Relaxed surfaces of Hf4BN2 (Cmcm)

Miller indices refer to the conventional cell with roughly a = 3.3 Å, b = 10.6 Å, c = 11.1 Å. A slab's termination, or an adsorbate's site, needn't be the most stable one. Unless it was free, the lattice is the bulk crystal's, which may come from another functional.

A (130) slab with H added as an adsorbate (B8HHf32N16), relaxed in RPBE with the first 28 atoms held:
57
Lattice="7.2837 0 0 0 11.1269 0 0 0 23.8793" pbc="T T F"
B 1.898 8.345 6.359
Hf 4.285 8.345 6.366
N 4.902 6.279 6.816
Hf 7.141 6.902 6.752
Hf 7.141 9.788 6.752
N 4.902 10.411 6.816
N 0.541 0.708 7.18
N 0.541 4.855 7.18
Hf 2.701 5.63 7.185
Hf 2.701 11.06 7.185
Hf 5.637 1.23 7.554
B 3.626 2.782 7.644
Hf 5.637 4.333 7.554
Hf 1.161 2.782 7.76
Hf 2.072 8.345 8.72
B 6.941 8.345 8.736
Hf 4.909 6.886 9.119
Hf 4.909 9.805 9.119
N 2.704 6.27 9.268
N 2.704 10.42 9.268
Hf 0.515 0.006 9.504
Hf 0.515 5.558 9.504
N 5.606 0.713 9.68
N 5.606 4.851 9.68
Hf 3.413 1.308 9.898
Hf 3.413 4.256 9.898
B 1.363 2.782 10.171
Hf 6.26 2.782 10.256
Hf 7.122 8.345 11.12
B 4.735 8.345 11.209
Hf 2.69 6.871 11.481
Hf 2.69 9.82 11.481
N 0.493 6.278 11.697
N 0.493 10.412 11.697
Hf 5.586 5.569 11.878
Hf 5.586 11.121 11.878
N 3.396 0.708 12.112
N 3.396 4.856 12.112
Hf 1.188 1.322 12.26
Hf 1.188 4.242 12.26
Hf 4.029 2.782 12.662
B 6.447 2.782 12.656
Hf 4.939 8.345 13.624
B 2.472 8.345 13.731
Hf 0.465 6.8 13.818
Hf 0.465 9.891 13.818
Hf 3.398 0.085 14.199
Hf 3.398 5.478 14.199
N 5.545 6.261 14.188
N 5.545 10.429 14.188
N 1.191 0.714 14.566
Hf 6.246 1.319 14.649
Hf 6.246 4.245 14.649
N 1.191 4.849 14.566
Hf 1.819 2.782 14.987
B 4.185 2.782 15.015
H 7.128 2.782 15.847

A (130) slab with H added as an adsorbate (B8HHf32N16), relaxed in RPBE with the first 28 atoms held:
57
Lattice="7.2837 0 0 0 11.1269 0 0 0 23.8793" pbc="T T F"
B 1.898 8.345 6.359
Hf 4.285 8.345 6.366
N 4.902 6.279 6.816
Hf 7.141 6.902 6.752
Hf 7.141 9.788 6.752
N 4.902 10.411 6.816
N 0.541 0.708 7.18
N 0.541 4.855 7.18
Hf 2.701 5.63 7.185
Hf 2.701 11.06 7.185
Hf 5.637 1.23 7.554
B 3.626 2.782 7.644
Hf 5.637 4.333 7.554
Hf 1.161 2.782 7.76
Hf 2.072 8.345 8.72
B 6.941 8.345 8.736
Hf 4.909 6.886 9.119
Hf 4.909 9.805 9.119
N 2.704 6.27 9.268
N 2.704 10.42 9.268
Hf 0.515 0.006 9.504
Hf 0.515 5.558 9.504
N 5.606 0.713 9.68
N 5.606 4.851 9.68
Hf 3.413 1.308 9.898
Hf 3.413 4.256 9.898
B 1.363 2.782 10.171
Hf 6.26 2.782 10.256
Hf 7.131 8.345 11.132
B 4.745 8.345 11.215
Hf 2.686 6.871 11.485
Hf 2.686 9.819 11.485
N 0.5 6.28 11.711
N 0.5 10.411 11.711
Hf 5.592 5.573 11.873
Hf 5.592 11.117 11.873
N 3.398 0.704 12.111
N 3.398 4.859 12.111
Hf 1.184 1.322 12.255
Hf 1.184 4.242 12.255
B 6.444 2.782 12.643
Hf 4.024 2.782 12.655
Hf 4.96 8.345 13.631
B 2.482 8.345 13.694
Hf 0.461 6.811 13.858
Hf 0.461 9.879 13.858
Hf 3.397 0.074 14.186
Hf 3.397 5.489 14.186
N 5.523 6.231 14.171
N 5.523 10.459 14.171
N 1.198 0.713 14.55
N 1.198 4.85 14.55
Hf 6.238 1.349 14.616
Hf 6.238 4.215 14.616
H 6.888 8.345 14.852
Hf 1.803 2.782 15.013
B 4.187 2.782 15.015

A (130) slab with H added as an adsorbate (B8HHf32N16), relaxed in r2SCAN with the first 34 atoms held:
57
Lattice="7.2129 0 0 0 11.0033 0 0 0 23.7877" pbc="T T F"
B 1.879 8.252 6.355
Hf 4.244 8.252 6.354
Hf 7.062 6.832 6.742
Hf 7.062 9.673 6.742
N 4.843 6.213 6.824
N 4.843 10.292 6.824
N 0.524 0.694 7.18
N 0.524 4.808 7.18
Hf 2.665 5.567 7.172
Hf 2.665 10.938 7.172
Hf 5.574 1.215 7.538
Hf 5.574 4.286 7.538
B 3.576 2.751 7.621
Hf 1.132 2.751 7.736
Hf 2.042 8.252 8.695
B 6.866 8.252 8.715
Hf 4.849 6.809 9.09
Hf 4.849 9.696 9.09
N 2.664 6.2 9.234
N 2.664 10.305 9.234
Hf 0.497 0.004 9.47
Hf 0.497 5.498 9.47
N 5.54 0.704 9.642
N 5.54 4.797 9.642
Hf 3.369 1.291 9.859
Hf 3.369 4.21 9.859
B 1.333 2.751 10.126
Hf 6.184 2.751 10.21
Hf 7.042 8.252 11.077
B 4.68 8.252 11.162
Hf 2.645 6.793 11.428
Hf 2.645 9.712 11.428
N 0.473 6.206 11.646
N 0.473 10.299 11.646
Hf 5.513 5.505 11.821
Hf 5.521 10.999 11.819
N 3.359 0.703 12.059
N 3.34 4.809 12.058
Hf 1.173 1.306 12.193
Hf 1.158 4.194 12.203
Hf 3.973 2.761 12.608
B 6.365 2.756 12.589
Hf 4.882 8.26 13.551
Hf 0.415 6.711 13.743
B 2.442 8.145 13.674
Hf 0.468 9.767 13.744
Hf 3.38 0.14 14.144
Hf 3.31 5.515 14.104
N 5.453 6.186 14.103
N 5.497 10.312 14.081
N 1.189 0.704 14.469
N 1.143 4.791 14.471
Hf 6.199 1.29 14.553
Hf 6.142 4.186 14.57
B 4.116 2.506 14.931
Hf 1.783 2.743 14.905
H 7.05 2.748 15.745

A (130) slab with Cl added as an adsorbate (B8ClHf32N16), relaxed in r2SCAN with the first 34 atoms held:
57
Lattice="7.2129 0 0 0 11.0033 0 0 0 23.7877" pbc="T T F"
B 1.879 8.252 6.355
Hf 4.244 8.252 6.354
Hf 7.062 6.832 6.742
Hf 7.062 9.673 6.742
N 4.843 6.213 6.824
N 4.843 10.292 6.824
N 0.524 0.694 7.18
N 0.524 4.808 7.18
Hf 2.665 5.567 7.172
Hf 2.665 10.938 7.172
Hf 5.574 1.215 7.538
Hf 5.574 4.286 7.538
B 3.576 2.751 7.621
Hf 1.132 2.751 7.736
Hf 2.042 8.252 8.695
B 6.866 8.252 8.715
Hf 4.849 6.809 9.09
Hf 4.849 9.696 9.09
N 2.664 6.2 9.234
N 2.664 10.305 9.234
Hf 0.497 0.004 9.47
Hf 0.497 5.498 9.47
N 5.54 0.704 9.642
N 5.54 4.797 9.642
Hf 3.369 1.291 9.859
Hf 3.369 4.21 9.859
B 1.333 2.751 10.126
Hf 6.184 2.751 10.21
Hf 7.042 8.252 11.077
B 4.68 8.252 11.162
Hf 2.645 6.793 11.428
Hf 2.645 9.712 11.428
N 0.473 6.206 11.646
N 0.473 10.299 11.646
Hf 5.515 5.499 11.824
Hf 5.521 10.994 11.816
N 3.355 0.704 12.058
N 3.339 4.81 12.057
Hf 1.168 1.31 12.198
Hf 1.158 4.194 12.208
Hf 3.976 2.762 12.601
B 6.362 2.781 12.606
Hf 4.887 8.262 13.55
Hf 0.42 6.714 13.739
B 2.448 8.136 13.675
Hf 0.471 9.77 13.741
Hf 3.378 0.147 14.142
Hf 3.304 5.525 14.101
N 5.457 6.182 14.101
N 5.505 10.317 14.078
N 1.189 0.708 14.454
N 1.149 4.799 14.458
Hf 6.177 1.272 14.578
Hf 6.134 4.214 14.598
B 4.079 2.454 14.902
Hf 1.796 2.738 14.926
Cl 7.031 2.756 16.638

A (130) slab with Cl added as an adsorbate (B8ClHf32N16), relaxed in r2SCAN with the first 34 atoms held:
57
Lattice="7.2129 0 0 0 11.0033 0 0 0 23.7877" pbc="T T F"
B 1.879 8.252 6.355
Hf 4.244 8.252 6.354
Hf 7.062 6.832 6.742
Hf 7.062 9.673 6.742
N 4.843 6.213 6.824
N 4.843 10.292 6.824
N 0.524 0.694 7.18
N 0.524 4.808 7.18
Hf 2.665 5.567 7.172
Hf 2.665 10.938 7.172
Hf 5.574 1.215 7.538
Hf 5.574 4.286 7.538
B 3.576 2.751 7.621
Hf 1.132 2.751 7.736
Hf 2.042 8.252 8.695
B 6.866 8.252 8.715
Hf 4.849 6.809 9.09
Hf 4.849 9.696 9.09
N 2.664 6.2 9.234
N 2.664 10.305 9.234
Hf 0.497 0.004 9.47
Hf 0.497 5.498 9.47
N 5.54 0.704 9.642
N 5.54 4.797 9.642
Hf 3.369 1.291 9.859
Hf 3.369 4.21 9.859
B 1.333 2.751 10.126
Hf 6.184 2.751 10.21
Hf 7.042 8.252 11.077
B 4.68 8.252 11.162
Hf 2.645 6.793 11.428
Hf 2.645 9.712 11.428
N 0.473 6.206 11.646
N 0.473 10.299 11.646
Hf 5.517 0.037 11.83
Hf 5.517 5.543 11.797
N 3.34 0.663 12.096
N 3.361 4.799 12.063
Hf 1.173 1.303 12.232
Hf 1.174 4.188 12.189
B 6.337 2.593 12.601
Hf 3.966 2.724 12.647
Hf 4.897 8.244 13.523
Hf 0.48 6.751 13.743
B 2.461 8.411 13.671
Hf 0.415 9.805 13.74
N 5.514 10.278 13.992
Hf 3.38 5.392 14.149
N 5.534 6.21 14.058
Hf 3.317 10.91 14.2
N 1.189 4.808 14.444
N 1.126 0.712 14.489
Hf 6.221 4.197 14.481
Hf 6.09 1.29 14.687
Hf 1.762 2.768 14.95
B 4.086 3.298 14.886
Cl 4.269 0.439 16.498

A (130) slab with Cl added as an adsorbate (B8ClHf32N16), relaxed in r2SCAN with the first 28 atoms held:
57
Lattice="7.2129 0 0 0 11.0033 0 0 0 23.7877" pbc="T T F"
B 1.879 8.252 6.355
Hf 4.244 8.252 6.354
Hf 7.062 6.832 6.742
Hf 7.062 9.673 6.742
N 4.843 6.213 6.824
N 4.843 10.292 6.824
N 0.524 0.694 7.18
N 0.524 4.808 7.18
Hf 2.665 5.567 7.172
Hf 2.665 10.938 7.172
Hf 5.574 1.215 7.538
Hf 5.574 4.286 7.538
B 3.576 2.751 7.621
Hf 1.132 2.751 7.736
Hf 2.042 8.252 8.695
B 6.866 8.252 8.715
Hf 4.849 6.809 9.09
Hf 4.849 9.696 9.09
N 2.664 6.2 9.234
N 2.664 10.305 9.234
Hf 0.497 0.004 9.47
Hf 0.497 5.498 9.47
N 5.54 0.704 9.642
N 5.54 4.797 9.642
Hf 3.369 1.291 9.859
Hf 3.369 4.21 9.859
B 1.333 2.751 10.126
Hf 6.184 2.751 10.21
Hf 7.043 8.25 11.07
B 4.679 8.254 11.16
Hf 2.633 6.793 11.414
Hf 2.663 9.713 11.427
N 0.461 6.199 11.633
N 0.492 10.289 11.648
Hf 5.508 5.504 11.821
Hf 5.532 10.999 11.816
N 3.363 0.704 12.058
N 3.335 4.812 12.055
Hf 1.175 1.305 12.197
Hf 1.156 4.19 12.207
Hf 3.979 2.763 12.604
B 6.364 2.759 12.606
Hf 4.889 8.263 13.547
Hf 0.413 6.707 13.73
B 2.451 8.111 13.673
Hf 0.482 9.761 13.739
Hf 3.387 0.149 14.145
Hf 3.297 5.539 14.094
N 5.453 6.179 14.097
N 5.514 10.313 14.076
N 1.199 0.701 14.454
N 1.147 4.797 14.454
Hf 6.187 1.265 14.578
Hf 6.133 4.21 14.593
B 4.084 2.424 14.903
Hf 1.802 2.735 14.924
Cl 7.035 2.759 16.635

A (130) slab with Cl added as an adsorbate (B8ClHf32N16), relaxed in r2SCAN with the first 28 atoms held:
57
Lattice="7.2129 0 0 0 11.0033 0 0 0 23.7877" pbc="T T F"
B 1.879 8.252 6.355
Hf 4.244 8.252 6.354
Hf 7.062 6.832 6.742
Hf 7.062 9.673 6.742
N 4.843 6.213 6.824
N 4.843 10.292 6.824
N 0.524 0.694 7.18
N 0.524 4.808 7.18
Hf 2.665 5.567 7.172
Hf 2.665 10.938 7.172
Hf 5.574 1.215 7.538
Hf 5.574 4.286 7.538
B 3.576 2.751 7.621
Hf 1.132 2.751 7.736
Hf 2.042 8.252 8.695
B 6.866 8.252 8.715
Hf 4.849 6.809 9.09
Hf 4.849 9.696 9.09
N 2.664 6.2 9.234
N 2.664 10.305 9.234
Hf 0.497 0.004 9.47
Hf 0.497 5.498 9.47
N 5.54 0.704 9.642
N 5.54 4.797 9.642
Hf 3.369 1.291 9.859
Hf 3.369 4.21 9.859
B 1.333 2.751 10.126
Hf 6.184 2.751 10.21
Hf 7.05 8.252 11.111
B 4.696 8.255 11.174
Hf 2.643 6.79 11.433
Hf 2.642 9.714 11.432
N 0.477 6.207 11.666
N 0.477 10.297 11.666
Hf 5.527 5.504 11.815
Hf 5.526 10.997 11.814
N 3.352 0.697 12.048
N 3.353 4.804 12.048
Hf 1.155 1.308 12.19
Hf 1.156 4.194 12.191
Hf 3.964 2.751 12.582
B 6.358 2.758 12.569
B 2.449 8.254 13.585
Hf 4.871 8.252 13.58
Hf 0.457 6.718 13.816
Hf 0.455 9.788 13.816
N 5.451 6.143 14.044
N 5.451 10.362 14.044
Hf 3.353 0.095 14.106
Hf 3.353 5.405 14.106
N 1.17 0.715 14.457
Hf 6.162 1.342 14.528
Hf 6.162 4.161 14.531
N 1.17 4.786 14.458
Hf 1.761 2.751 14.935
B 4.117 2.752 14.92
Cl 6.836 8.253 15.757

A (130) slab with N added as an adsorbate (B8Hf32N17), relaxed in r2SCAN with the first 28 atoms held:
57
Lattice="7.2129 0 0 0 11.0033 0 0 0 23.7877" pbc="T T F"
B 1.879 8.252 6.355
Hf 4.244 8.252 6.354
Hf 7.062 6.832 6.742
Hf 7.062 9.673 6.742
N 4.843 6.213 6.824
N 4.843 10.292 6.824
N 0.524 0.694 7.18
N 0.524 4.808 7.18
Hf 2.665 5.567 7.172
Hf 2.665 10.938 7.172
Hf 5.574 1.215 7.538
Hf 5.574 4.286 7.538
B 3.576 2.751 7.621
Hf 1.132 2.751 7.736
Hf 2.042 8.252 8.695
B 6.866 8.252 8.715
Hf 4.849 6.809 9.09
Hf 4.849 9.696 9.09
N 2.664 6.2 9.234
N 2.664 10.305 9.234
Hf 0.497 0.004 9.47
Hf 0.497 5.498 9.47
N 5.54 0.704 9.642
N 5.54 4.797 9.642
Hf 3.369 1.291 9.859
Hf 3.369 4.21 9.859
B 1.333 2.751 10.126
Hf 6.184 2.751 10.21
Hf 7.051 8.254 11.064
B 4.695 8.244 11.17
Hf 2.631 6.801 11.39
Hf 2.67 9.713 11.417
N 0.475 6.203 11.643
N 0.505 10.29 11.642
Hf 5.533 5.503 11.802
Hf 5.546 10.992 11.807
N 3.376 0.703 12.069
N 3.347 4.823 12.074
Hf 1.186 1.305 12.196
Hf 1.144 4.195 12.208
Hf 3.963 2.756 12.636
B 6.332 2.812 12.589
Hf 4.889 8.267 13.543
B 2.436 8.191 13.634
Hf 0.502 9.736 13.738
Hf 0.412 6.713 13.75
Hf 3.313 5.489 14.11
N 5.478 6.192 14.057
N 5.54 10.295 14.074
Hf 3.398 0.137 14.163
N 1.253 0.683 14.468
Hf 6.342 1.242 14.507
N 1.141 4.828 14.476
Hf 6.112 4.143 14.584
Hf 1.858 2.799 14.931
N 3.89 3.663 14.914
B 4.263 2.256 15.058
